Relaxed surfaces of Te5Cu5Sb4 (Imm2)

Miller indices refer to the conventional cell with roughly a = 29.9 Å, b = 4.3 Å, c = 6.1 Å. A slab's termination, or an adsorbate's site, needn't be the most stable one. Unless it was free, the lattice is the bulk crystal's, which may come from another functional.

A (100) slab (5 Cu, 4 Sb and 5 Te atoms), relaxed in r2SCAN:
14
Lattice="4.2965 0 0 0 6.0963 0 0 0 27.2602" pbc="T T F"
Te 2.148 2.143 7.067
Cu 0 3.26 7.652
Sb 0 5.252 9.188
Sb 2.148 1.038 9.655
Cu 2.148 2.544 11.711
Te 0 3.915 11.659
Te 2.148 0.895 13.63
Cu 0 5.612 13.63
Cu 2.148 2.544 15.549
Te 0 3.915 15.601
Sb 2.148 1.038 17.605
Sb 0 5.252 18.073
Cu 0 3.26 19.609
Te 2.148 2.143 20.193

A (701) slab (15 Cu, 12 Sb and 15 Te atoms), relaxed in r2SCAN with the first 14 atoms held:
42
Lattice="4.2965 0 0 2.1482 26.0308 0 0 0 22.7417" pbc="T T F"
Sb 2.148 24.277 10.632
Te 2.148 2.007 10.775
Cu 4.296 13.408 10.814
Te 4.296 5.611 10.939
Sb 2.148 9.181 10.948
Cu 2.148 17.017 10.991
Cu 4.296 20.607 11.155
Cu 4.296 3.127 11.574
Sb 4.296 10.997 11.611
Te 2.148 14.509 11.631
Cu 2.148 6.747 11.716
Te 4.296 18.152 11.784
Te 2.148 21.753 11.908
Sb 4.296 25.524 12.11
Sb 2.148 4.039 7.137
Sb 2.148 19.437 7.098
Te 4.296 23.09 7.267
Te 4.296 0.625 7.527
Cu 4.296 8.144 8.029
Sb 4.296 5.628 8.095
Te 2.148 9.446 8.144
Cu 4.296 15.707 8.144
Cu 2.148 24.194 8.07
Cu 2.148 1.717 8.233
Cu 2.148 11.971 8.229
Te 4.296 13.233 8.248
Te 2.148 16.943 8.427
Sb 4.296 20.636 8.621
Sb 4.296 3.135 14.111
Te 2.148 6.89 14.293
Cu 4.296 18.418 14.309
Te 4.296 10.629 14.431
Cu 4.296 8.117 14.536
Cu 2.148 11.955 14.544
Sb 2.148 14.484 14.451
Cu 2.148 21.947 14.483
Cu 4.296 25.551 14.664
Te 2.148 19.458 15.064
Te 4.296 23.096 15.162
Te 4.296 0.673 15.432
Sb 4.296 16.094 15.412
Sb 2.148 4.361 15.616

A (501) slab (15 Cu, 12 Sb and 15 Te atoms), relaxed in r2SCAN with the first 16 atoms held:
42
Lattice="4.2965 0 0 2.1482 21.3216 0 0 0 26.6954" pbc="T T F"
Sb 2.148 17.048 11.029
Cu 2.148 1.766 11.403
Te 4.296 20.509 11.624
Cu 4.296 5.281 12.153
Sb 2.148 8.987 12.238
Te 4.296 2.756 12.371
Te 4.296 12.674 12.995
Te 2.148 6.288 13.083
Te 2.148 16.203 13.747
Sb 4.296 9.975 13.9
Cu 2.148 13.648 13.967
Sb 4.296 19.723 14.341
Cu 4.296 17.196 14.699
Cu 4.296 2.593 14.9
Sb 4.296 0.084 15.292
Cu 2.148 6.124 15.667
Te 4.296 16.117 7.467
Cu 4.294 18.531 7.928
Sb 2.147 4.807 7.962
Te 2.146 19.851 8.019
Cu 4.295 0.984 8.322
Te 2.147 2.118 8.837
Te 4.295 8.393 8.782
Te 2.148 11.914 9.459
Sb 4.296 5.739 9.661
Cu 2.147 9.412 9.719
Sb 4.297 15.328 10.083
Cu 4.296 12.742 10.437
Cu 2.148 19.569 10.555
Te 2.148 3.548 15.912
Te 4.297 7.211 16.478
Cu 4.296 9.737 16.456
Sb 2.148 13.266 16.479
Te 4.297 16.833 17.266
Te 2.148 10.651 17.425
Cu 2.148 17.954 17.703
Te 2.148 20.419 17.994
Sb 4.296 14.155 18.189
Cu 2.148 0.322 18.324
Cu 4.297 5.845 18.481
Sb 2.149 2.783 18.683
Sb 4.297 4.019 20.09

A (011) slab (15 Cu, 12 Sb and 15 Te atoms), relaxed in r2SCAN with the first 14 atoms held:
42
Lattice="7.4582 0 0 -3.7291 14.9106 0 0 0 22.4023" pbc="T T F"
Cu -0.776 6.477 10.652
Cu 2.953 8.434 10.652
Te 3.151 0 10.792
Te 6.86 1.961 10.777
Te 3.131 12.949 10.777
Sb 3.26 3.956 10.868
Sb -0.469 10.955 10.868
Sb 0.495 4.453 11.548
Sb 4.224 10.457 11.548
Te 4.32 6.49 11.615
Te 0.591 8.42 11.615
Cu 4.502 1.922 11.744
Cu 0.773 12.989 11.744
Cu 0.782 0 11.75
Sb 5.728 3.888 7.025
Sb 1.999 11.022 7.025
Te 1.802 1.997 7.181
Te -1.927 12.914 7.181
Te 5.515 0 7.526
Cu 1.76 6.433 7.788
Cu -1.969 8.478 7.788
Sb 3.095 4.319 8.018
Sb -0.634 10.591 8.018
Te -0.709 6.332 8.074
Te 3.02 8.578 8.074
Cu 3.092 0 8.232
Cu 6.932 1.969 8.231
Cu 3.203 12.942 8.231
Cu 4.237 6.448 14.179
Cu 0.507 8.463 14.179
Te 0.712 0 14.31
Te 4.42 2.152 14.285
Te 0.691 12.759 14.285
Sb 0.624 4.189 14.413
Sb 4.353 10.722 14.413
Cu 5.699 0 14.48
Cu 1.966 2.103 14.617
Cu -1.763 12.808 14.617
Te 1.884 6.542 15.208
Te -1.845 8.368 15.208
Sb 5.449 4.532 15.387
Sb 1.72 10.378 15.387
